Relaxed crystal structures

Cu12Sb3AsS16 (Amm2), relaxed in r2SCAN+rVV10:
{"group": "Amm2", "cell": {"a": 15.05, "b": 7.52, "c": 10.634}, "sites": [["Cu", "2a", 0, 0, 0.0001], ["Cu", "2b", 0.5, 0, 0], ["Cu", "4c", 0.256, 0, 0.4982], ["Cu", "8f", 0.1262, 0.2489, 0.2494], ["Cu", "8f", 0.379, 0.2481, 0.2488], ["Sb", "2a", 0, 0, 0.4995], ["Sb", "4c", 0.2506, 0, 0.9994], ["As", "2b", 0.5, 0, 0.4977], ["S", "4c", 0.1192, 0, 0.868], ["S", "4c", 0.1336, 0, 0.3697], ["S", "4c", 0.3781, 0, 0.3707], ["S", "4c", 0.3811, 0, 0.867], ["S", "4d", 0, 0.2379, 0.1328], ["S", "4e", 0.5, 0.2511, 0.1214], ["S", "8f", 0.2522, 0.2386, 0.6322]]}

Li3SbS4 (Pmn21), relaxed in r2SCAN+rVV10:
{"group": "Pmn2_1", "cell": {"a": 7.923, "b": 6.817, "c": 6.385}, "sites": [["Li", "2a", 0, 0.1559, 0.497], ["Li", "4b", 0.2462, 0.3268, 1.0024], ["Sb", "2a", 0, 0.8284, 0.0054], ["S", "2a", 0, 0.8202, 0.3728], ["S", "2a", 0, 0.1514, 0.8811], ["S", "4b", 0.2582, 0.3338, 0.3836]]}

Na6TaSbS8 (P-4), relaxed in r2SCAN+rVV10:
{"group": "P-4", "cell": {"a": 7.043, "c": 7.271}, "sites": [["Na", "1a", 0, 0, 0], ["Na", "1d", 0.5, 0.5, 0.5], ["Na", "2g", 0, 0.5, 0.4241], ["Na", "2g", 0, 0.5, 0.9232], ["Sb", "1b", 0, 0, 0.5], ["Ta", "1c", 0.5, 0.5, 0], ["S", "4h", 0.2893, 0.3372, 0.1777], ["S", "4h", 0.1709, 0.2155, 0.6821]]}

Na2Li4VSbS8 (P-4m2), relaxed in r2SCAN+rVV10:
{"group": "P-4m2", "cell": {"a": 8.624, "c": 5.035}, "sites": [["V", "1a", 0, 0, 0], ["Sb", "1b", 0.5, 0.5, 0], ["Li", "4h", 0.2409, 0.2409, 0], ["Na", "2g", 0, 0.5, 0.5812], ["S", "4j", 0.2047, 0, 0.239], ["S", "4k", 0.2579, 0.5, 0.2114]]}

Na2Li4VSbS8 (P-42m), relaxed in r2SCAN+rVV10:
{"group": "P-42m", "cell": {"a": 6.3, "c": 8.708}, "sites": [["V", "1a", 0, 0, 0], ["Sb", "1b", 0.5, 0.5, 0.5], ["Na", "1c", 0, 0, 0.5], ["Na", "1d", 0.5, 0.5, 0], ["Li", "4m", 0, 0.5, 0.2427], ["S", "4n", 0.2013, 0.2013, 0.1369], ["S", "4n", 0.7166, 0.7166, 0.652]]}

Rb2Li4VSbS8 (P-42m), relaxed in r2SCAN+rVV10:
{"group": "P-42m", "cell": {"a": 6.708, "c": 8.451}, "sites": [["V", "1a", 0, 0, 0], ["Sb", "1b", 0.5, 0.5, 0.5], ["Rb", "1c", 0, 0, 0.5], ["Rb", "1d", 0.5, 0.5, 0], ["Li", "4m", 0, 0.5, 0.245], ["S", "4n", 0.1843, 0.1843, 0.1493], ["S", "4n", 0.6991, 0.6991, 0.6635]]}

CsLi17VSb5S24 (P1), relaxed in r2SCAN+rVV10:
{"group": "P1", "cell": {"a": 7.9, "b": 21.276, "c": 6.45, "alpha": 92.13, "beta": 89.56, "gamma": 93.57}, "sites": [["Li", "1a", 0.272, 0.072, 0.52], ["Li", "1a", 0.7896, 0.0389, 0.5208], ["S", "1a", 0.254, 0.0569, 0.8788], ["S", "1a", 0.7697, 0.0541, 0.8935], ["Sb", "1a", 0.0193, 0.1069, 0.0102], ["S", "1a", 0.0216, 0.1035, 0.3752], ["Li", "1a", 0.5252, 0.1155, 0.0007], ["S", "1a", 0.5415, 0.1084, 0.3881], ["S", "1a", 0.0411, 0.211, 0.8991], ["Li", "1a", 0.0438, 0.2105, 0.5186], ["Sb", "1a", 0.5516, 0.2136, 0.5189], ["S", "1a", 0.5468, 0.2206, 0.8827], ["Li", "1a", 0.2979, 0.2648, 0.0227], ["Li", "1a", 0.8065, 0.2666, 0.0244], ["S", "1a", 0.3163, 0.2637, 0.4005], ["S", "1a", 0.7995, 0.2672, 0.4017], ["Li", "1a", 0.3263, 0.3742, 0.5319], ["Li", "1a", 0.8183, 0.3769, 0.5351], ["S", "1a", 0.3145, 0.3725, 0.9119], ["S", "1a", 0.8298, 0.3739, 0.9134], ["Sb", "1a", 0.0813, 0.425, 0.041], ["S", "1a", 0.0817, 0.4231, 0.4052], ["Li", "1a", 0.5801, 0.4302, 0.0347], ["S", "1a", 0.5813, 0.4326, 0.4165], ["S", "1a", 0.0993, 0.5285, -0.0708], ["Li", "1a", 0.0994, 0.532, 0.5467], ["Sb", "1a", 0.5984, 0.5363, 0.5544], ["S", "1a", 0.5979, 0.5373, -0.0812], ["Li", "1a", 0.3531, 0.5834, 0.0628], ["Li", "1a", 0.8597, 0.5815, 0.0629], ["S", "1a", 0.3684, 0.5905, 0.4414], ["S", "1a", 0.8495, 0.5889, 0.4406], ["Li", "1a", 0.3937, 0.7038, 0.5589], ["Li", "1a", 0.8627, 0.7001, 0.5688], ["S", "1a", 0.3641, 0.6899, -0.0605], ["S", "1a", 0.8864, 0.6877, -0.0518], ["Sb", "1a", 0.1341, 0.7422, 0.0784], ["S", "1a", 0.132, 0.7441, 0.4445], ["Li", "1a", 0.6283, 0.7392, 0.0625], ["S", "1a", 0.647, 0.7689, 0.4278], ["S", "1a", 0.134, 0.8472, -0.0034], ["Li", "1a", 0.1211, 0.8557, 0.6151], ["V", "1a", 0.6519, 0.8593, 0.6025], ["S", "1a", 0.6939, 0.84, -0.0862], ["Li", "1a", 0.8762, 0.8496, 0.2055], ["S", "1a", 0.4213, 0.905, 0.5906], ["S", "1a", 0.8617, 0.921, 0.491], ["Cs", "1a", 0.47, 0.9508, 0.113]]}

CsLi14TaSb4S20 (P21), relaxed in r2SCAN+rVV10:
{"group": "P2_1", "cell": {"a": 7.904, "b": 6.4, "c": 36.48, "beta": 93.27}, "sites": [["S", "2a", 0.7575, 0.8655, 0.0282], ["Li", "2a", 0.7578, 0.4822, 0.0292], ["Sb", "2a", 0.2584, 0.4901, 0.0322], ["S", "2a", 0.2588, 0.8567, 0.0336], ["Li", "2a", 0.0122, 0.9879, 0.0611], ["Li", "2a", 0.52, 0.988, 0.0611], ["S", "2a", 0.0243, 0.3683, 0.0626], ["S", "2a", 0.5087, 0.3683, 0.0626], ["Li", "2a", 0.0372, 0.4876, 0.1262], ["Li", "2a", 0.5294, 0.4878, 0.1261], ["S", "2a", 0.0248, 0.8682, 0.1246], ["S", "2a", 0.5405, 0.8682, 0.1245], ["Sb", "2a", 0.7905, 0.99, 0.1549], ["S", "2a", 0.7904, 0.3566, 0.1537], ["Li", "2a", 0.2917, 0.9818, 0.1579], ["S", "2a", 0.2923, 0.3651, 0.1591], ["S", "2a", 0.8064, 0.8653, 0.2153], ["Li", "2a", 0.8063, 0.4818, 0.2167], ["Sb", "2a", 0.308, 0.4897, 0.2195], ["S", "2a", 0.3092, 0.8564, 0.2207], ["Li", "2a", 0.0617, 0.989, 0.2474], ["Li", "2a", 0.5697, 0.9882, 0.2484], ["S", "2a", 0.0736, 0.3687, 0.2499], ["S", "2a", 0.5574, 0.3689, 0.2504], ["Li", "2a", 0.091, 0.4829, 0.3139], ["Li", "2a", 0.5721, 0.4832, 0.3146], ["S", "2a", 0.0769, 0.865, 0.3105], ["S", "2a", 0.5927, 0.8667, 0.3118], ["Sb", "2a", 0.8455, 0.9874, 0.3416], ["S", "2a", 0.8398, 0.3547, 0.3407], ["Li", "2a", 0.3383, 0.9836, 0.3436], ["S", "2a", 0.3388, 0.365, 0.3512], ["S", "2a", 0.8659, 0.873, 0.4023], ["Li", "2a", 0.8632, 0.4855, 0.4036], ["Ta", "2a", 0.3609, 0.4966, 0.4096], ["S", "2a", 0.3628, 0.849, 0.406], ["Li", "2a", 0.613, 0.0338, 0.4184], ["S", "2a", 0.1326, 0.4181, 0.4422], ["S", "2a", 0.6067, 0.384, 0.4395], ["Cs", "2a", 0.1433, 0.9329, 0.4801]]}

CsLi11TaSb3S16 (P-1), relaxed in r2SCAN+rVV10:
{"group": "P-1", "cell": {"a": 7.908, "b": 6.389, "c": 29.796, "alpha": 89.07, "beta": 94.07, "gamma": 89.85}, "sites": [["Li", "2i", 0.0182, 0.8259, 0.0425], ["Li", "2i", 0.5044, 0.8269, 0.0425], ["S", "2i", 0.0038, 0.2134, 0.0395], ["S", "2i", 0.5172, 0.2141, 0.0394], ["Sb", "2i", 0.77, 0.3319, 0.0761], ["S", "2i", 0.7701, 0.6993, 0.0757], ["Li", "2i", 0.2715, 0.3178, 0.0809], ["S", "2i", 0.2726, 0.7005, 0.0829], ["S", "2i", 0.79, 0.2008, 0.1502], ["Li", "2i", 0.7899, 0.8168, 0.1527], ["Sb", "2i", 0.292, 0.8225, 0.1568], ["S", "2i", 0.293, 0.1896, 0.1579], ["Li", "2i", 0.046, 0.3195, 0.1903], ["Li", "2i", 0.5564, 0.3183, 0.1914], ["S", "2i", 0.0592, 0.6995, 0.1938], ["S", "2i", 0.5439, 0.6994, 0.1944], ["Li", "2i", 0.0809, 0.8075, 0.2721], ["Li", "2i", 0.5621, 0.8083, 0.273], ["S", "2i", 0.0665, 0.1902, 0.2678], ["S", "2i", 0.5828, 0.1923, 0.2693], ["Sb", "2i", 0.8371, 0.3097, 0.306], ["S", "2i", 0.8315, 0.6777, 0.3049], ["Li", "2i", 0.3302, 0.3054, 0.3083], ["S", "2i", 0.3314, 0.6867, 0.3178], ["S", "2i", 0.8612, 0.1893, 0.3804], ["Li", "2i", 0.8595, 0.8012, 0.3819], ["Ta", "2i", 0.3571, 0.8129, 0.3893], ["S", "2i", 0.358, 0.1663, 0.385], ["Li", "2i", 0.6094, 0.3486, 0.4002], ["S", "2i", 0.1314, 0.7309, 0.4294], ["S", "2i", 0.6053, 0.6976, 0.4259], ["Cs", "2i", 0.1424, 0.2422, 0.4758]]}

RbLi11TaSb3S16 (P-1), relaxed in r2SCAN+rVV10:
{"group": "P-1", "cell": {"a": 7.914, "b": 6.383, "c": 29.237, "alpha": 89.02, "beta": 93.94, "gamma": 89.88}, "sites": [["Li", "2i", 0.0178, 0.826, 0.0434], ["Li", "2i", 0.504, 0.8268, 0.0434], ["S", "2i", 0.0034, 0.2138, 0.0402], ["S", "2i", 0.5169, 0.2143, 0.0401], ["Sb", "2i", 0.7694, 0.3319, 0.0775], ["S", "2i", 0.7694, 0.6997, 0.0771], ["Li", "2i", 0.2708, 0.3176, 0.0824], ["S", "2i", 0.2719, 0.7005, 0.0845], ["S", "2i", 0.7887, 0.2006, 0.1531], ["Li", "2i", 0.7884, 0.8162, 0.1558], ["Sb", "2i", 0.2905, 0.8223, 0.1598], ["S", "2i", 0.2914, 0.1897, 0.1609], ["Li", "2i", 0.0442, 0.3188, 0.194], ["Li", "2i", 0.5548, 0.3181, 0.1949], ["S", "2i", 0.0575, 0.6992, 0.1975], ["S", "2i", 0.5418, 0.6992, 0.1982], ["Li", "2i", 0.0785, 0.8075, 0.2773], ["Li", "2i", 0.5589, 0.8071, 0.2784], ["S", "2i", 0.0639, 0.1903, 0.273], ["S", "2i", 0.5805, 0.1912, 0.2741], ["Sb", "2i", 0.8335, 0.3091, 0.3117], ["S", "2i", 0.8287, 0.6772, 0.3105], ["Li", "2i", 0.3291, 0.3058, 0.3139], ["S", "2i", 0.3276, 0.686, 0.3242], ["S", "2i", 0.8586, 0.1859, 0.3874], ["Li", "2i", 0.86, 0.7979, 0.389], ["Ta", "2i", 0.3568, 0.8115, 0.3971], ["S", "2i", 0.3613, 0.1646, 0.3915], ["Li", "2i", 0.6119, 0.3382, 0.4132], ["S", "2i", 0.1314, 0.7329, 0.4388], ["S", "2i", 0.6053, 0.6965, 0.4337], ["Rb", "2i", 0.1368, 0.2453, 0.4751]]}

RbLi11TaSb3S16 (P-1), relaxed in PBEsol:
{"group": "P-1", "cell": {"a": 7.898, "b": 6.364, "c": 29.373, "alpha": 89.28, "beta": 94.01, "gamma": 89.76}, "sites": [["Li", "2i", 0.0184, 0.8197, 0.0434], ["Li", "2i", 0.5035, 0.8212, 0.0434], ["S", "2i", 0.0039, 0.207, 0.0401], ["S", "2i", 0.5162, 0.2083, 0.04], ["Sb", "2i", 0.7695, 0.3271, 0.0776], ["S", "2i", 0.7696, 0.6971, 0.0771], ["Li", "2i", 0.271, 0.3101, 0.0827], ["S", "2i", 0.2725, 0.6936, 0.0846], ["S", "2i", 0.7891, 0.1955, 0.1529], ["Li", "2i", 0.7886, 0.811, 0.1553], ["Sb", "2i", 0.2912, 0.8181, 0.1597], ["S", "2i", 0.2923, 0.1879, 0.1608], ["Li", "2i", 0.0442, 0.3162, 0.1931], ["Li", "2i", 0.556, 0.315, 0.1944], ["S", "2i", 0.0574, 0.6963, 0.1974], ["S", "2i", 0.5439, 0.6962, 0.1983], ["Li", "2i", 0.0811, 0.8045, 0.2768], ["Li", "2i", 0.5586, 0.805, 0.2781], ["S", "2i", 0.0668, 0.1875, 0.2714], ["S", "2i", 0.5813, 0.1891, 0.2731], ["Sb", "2i", 0.8362, 0.3078, 0.3104], ["S", "2i", 0.8298, 0.6783, 0.3093], ["Li", "2i", 0.3297, 0.3032, 0.3127], ["S", "2i", 0.3291, 0.6838, 0.3241], ["S", "2i", 0.8595, 0.1881, 0.3861], ["Li", "2i", 0.8617, 0.8, 0.3876], ["Ta", "2i", 0.3569, 0.8146, 0.3963], ["S", "2i", 0.3585, 0.168, 0.3902], ["Li", "2i", 0.6088, 0.3525, 0.4066], ["S", "2i", 0.1317, 0.7385, 0.4379], ["S", "2i", 0.6071, 0.7035, 0.4325], ["Rb", "2i", 0.1413, 0.2509, 0.4741]]}

CsLi11Ta2Sb2S16 (P-1), relaxed in r2SCAN+rVV10:
{"group": "P-1", "cell": {"a": 7.916, "b": 6.383, "c": 29.748, "alpha": 88.9, "beta": 94.2, "gamma": 89.84}, "sites": [["Li", "2i", 0.0189, 0.8249, 0.0427], ["Li", "2i", 0.5043, 0.8265, 0.0427], ["S", "2i", 0.0027, 0.2125, 0.0396], ["S", "2i", 0.5177, 0.2138, 0.0393], ["Sb", "2i", 0.77, 0.331, 0.0764], ["S", "2i", 0.7706, 0.6989, 0.0757], ["Li", "2i", 0.2715, 0.3171, 0.0802], ["S", "2i", 0.2735, 0.6995, 0.0832], ["S", "2i", 0.7905, 0.2002, 0.1508], ["Li", "2i", 0.7908, 0.8154, 0.1529], ["Sb", "2i", 0.2932, 0.8226, 0.1571], ["S", "2i", 0.2943, 0.1897, 0.1571], ["Li", "2i", 0.0492, 0.3166, 0.1905], ["Li", "2i", 0.5559, 0.3157, 0.1925], ["S", "2i", 0.0607, 0.698, 0.194], ["S", "2i", 0.5454, 0.699, 0.1949], ["Li", "2i", 0.0804, 0.8084, 0.2721], ["Li", "2i", 0.5639, 0.8125, 0.2731], ["S", "2i", 0.0608, 0.1916, 0.2689], ["S", "2i", 0.5871, 0.197, 0.2719], ["Ta", "2i", 0.8377, 0.3084, 0.3059], ["S", "2i", 0.8321, 0.6655, 0.3052], ["Li", "2i", 0.3261, 0.3049, 0.3078], ["S", "2i", 0.3328, 0.6884, 0.3171], ["S", "2i", 0.8628, 0.1943, 0.3786], ["Li", "2i", 0.8605, 0.8034, 0.3817], ["Ta", "2i", 0.3573, 0.8147, 0.3888], ["S", "2i", 0.3572, 0.1685, 0.3848], ["Li", "2i", 0.6075, 0.3589, 0.395], ["S", "2i", 0.132, 0.73, 0.4286], ["S", "2i", 0.6061, 0.6999, 0.4251], ["Cs", "2i", 0.1428, 0.24, 0.4762]]}

CsLi10MgGeSb3S16 (P-1), relaxed in r2SCAN+rVV10:
{"group": "P-1", "cell": {"a": 7.811, "b": 6.369, "c": 29.902, "alpha": 89.51, "beta": 94.22, "gamma": 89.97}, "sites": [["Li", "2i", 0.0311, 0.8307, 0.0438], ["Li", "2i", 0.4935, 0.8311, 0.0438], ["S", "2i", 0.0069, 0.2199, 0.0381], ["S", "2i", 0.5142, 0.22, 0.038], ["Sb", "2i", 0.7706, 0.333, 0.0744], ["S", "2i", 0.7711, 0.7063, 0.0753], ["Li", "2i", 0.2735, 0.3281, 0.0834], ["S", "2i", 0.2745, 0.7049, 0.086], ["S", "2i", 0.7919, 0.2152, 0.1498], ["Mg", "2i", 0.793, 0.8207, 0.1549], ["Ge", "2i", 0.2936, 0.8323, 0.1542], ["S", "2i", 0.2948, 0.1758, 0.1559], ["Li", "2i", 0.0633, 0.3304, 0.1893], ["Li", "2i", 0.5439, 0.3292, 0.1905], ["S", "2i", 0.0725, 0.7089, 0.191], ["S", "2i", 0.5347, 0.7088, 0.1914], ["Li", "2i", 0.0849, 0.816, 0.2692], ["Li", "2i", 0.5658, 0.8164, 0.2698], ["S", "2i", 0.0705, 0.1975, 0.2652], ["S", "2i", 0.5838, 0.1989, 0.2668], ["Sb", "2i", 0.8404, 0.319, 0.3038], ["S", "2i", 0.8357, 0.6877, 0.3028], ["Li", "2i", 0.3346, 0.3067, 0.3077], ["S", "2i", 0.3361, 0.6895, 0.3139], ["S", "2i", 0.8667, 0.1945, 0.3774], ["Li", "2i", 0.8621, 0.8078, 0.3796], ["Sb", "2i", 0.3579, 0.8254, 0.3868], ["S", "2i", 0.3526, 0.1917, 0.3842], ["Li", "2i", 0.6165, 0.35, 0.3996], ["S", "2i", 0.128, 0.7295, 0.4286], ["S", "2i", 0.6145, 0.7037, 0.4245], ["Cs", "2i", 0.14, 0.2406, 0.4759]]}

RbLi11TaSb3S16 (P21), relaxed in r2SCAN+rVV10:
{"group": "P2_1", "cell": {"a": 7.904, "b": 6.4, "c": 29.111, "beta": 93.92}, "sites": [["Li", "2a", 0.0142, 0.8348, 0.0409], ["Li", "2a", 0.5065, 0.835, 0.0409], ["S", "2a", 0.0018, 0.2154, 0.0387], ["S", "2a", 0.5174, 0.2154, 0.0387], ["Sb", "2a", 0.7691, 0.337, 0.0769], ["S", "2a", 0.769, 0.7036, 0.0755], ["Li", "2a", 0.2703, 0.3288, 0.0806], ["S", "2a", 0.271, 0.7121, 0.0822], ["S", "2a", 0.7882, 0.2122, 0.1526], ["Li", "2a", 0.7878, 0.8287, 0.1545], ["Sb", "2a", 0.2897, 0.8368, 0.158], ["S", "2a", 0.2909, 0.2035, 0.1593], ["Li", "2a", 0.045, 0.336, 0.193], ["Li", "2a", 0.5532, 0.3356, 0.1939], ["S", "2a", 0.057, 0.7158, 0.1961], ["S", "2a", 0.5406, 0.7161, 0.1967], ["Li", "2a", 0.0775, 0.8307, 0.2763], ["Li", "2a", 0.5578, 0.8298, 0.2774], ["S", "2a", 0.0634, 0.2126, 0.2721], ["S", "2a", 0.5794, 0.2131, 0.2732], ["Sb", "2a", 0.8327, 0.3345, 0.3109], ["S", "2a", 0.8276, 0.7016, 0.3097], ["Li", "2a", 0.3283, 0.332, 0.3132], ["S", "2a", 0.3262, 0.7121, 0.3235], ["S", "2a", 0.8583, 0.2172, 0.3869], ["Li", "2a", 0.8579, 0.8303, 0.3885], ["Ta", "2a", 0.3556, 0.8435, 0.3967], ["S", "2a", 0.3615, 0.195, 0.3909], ["Li", "2a", 0.6116, 0.3715, 0.4126], ["S", "2a", 0.1293, 0.7697, 0.4384], ["S", "2a", 0.6036, 0.73, 0.4336], ["Rb", "2a", 0.1374, 0.2868, 0.4747]]}

CsLi11TaSb3S16 (P21), relaxed in r2SCAN+rVV10:
{"group": "P2_1", "cell": {"a": 7.898, "b": 6.404, "c": 29.676, "beta": 94.01}, "sites": [["Li", "2a", 0.0145, 0.4876, 0.0401], ["Li", "2a", 0.5067, 0.4879, 0.0401], ["S", "2a", 0.002, 0.868, 0.038], ["S", "2a", 0.5175, 0.868, 0.0379], ["Sb", "2a", 0.7695, 0.9897, 0.0754], ["S", "2a", 0.7694, 0.3562, 0.0741], ["Li", "2a", 0.2708, 0.9817, 0.0791], ["S", "2a", 0.2715, 0.3647, 0.0806], ["S", "2a", 0.789, 0.8649, 0.1497], ["Li", "2a", 0.789, 0.4817, 0.1514], ["Sb", "2a", 0.2908, 0.4895, 0.1549], ["S", "2a", 0.2921, 0.856, 0.1563], ["Li", "2a", 0.0462, 0.989, 0.1893], ["Li", "2a", 0.5543, 0.9882, 0.1905], ["S", "2a", 0.0581, 0.3685, 0.1924], ["S", "2a", 0.5422, 0.3687, 0.1929], ["Li", "2a", 0.0795, 0.4829, 0.271], ["Li", "2a", 0.5606, 0.4832, 0.2719], ["S", "2a", 0.0652, 0.8648, 0.2668], ["S", "2a", 0.581, 0.8665, 0.2684], ["Sb", "2a", 0.8356, 0.9873, 0.3051], ["S", "2a", 0.8299, 0.3543, 0.304], ["Li", "2a", 0.3287, 0.9836, 0.3076], ["S", "2a", 0.3296, 0.3647, 0.317], ["S", "2a", 0.8598, 0.8727, 0.3798], ["Li", "2a", 0.857, 0.4854, 0.3814], ["Ta", "2a", 0.3552, 0.4965, 0.3888], ["S", "2a", 0.3572, 0.8486, 0.3843], ["Li", "2a", 0.608, 0.0339, 0.3996], ["S", "2a", 0.1288, 0.4184, 0.429], ["S", "2a", 0.6029, 0.3837, 0.4257], ["Cs", "2a", 0.142, 0.9332, 0.4755]]}
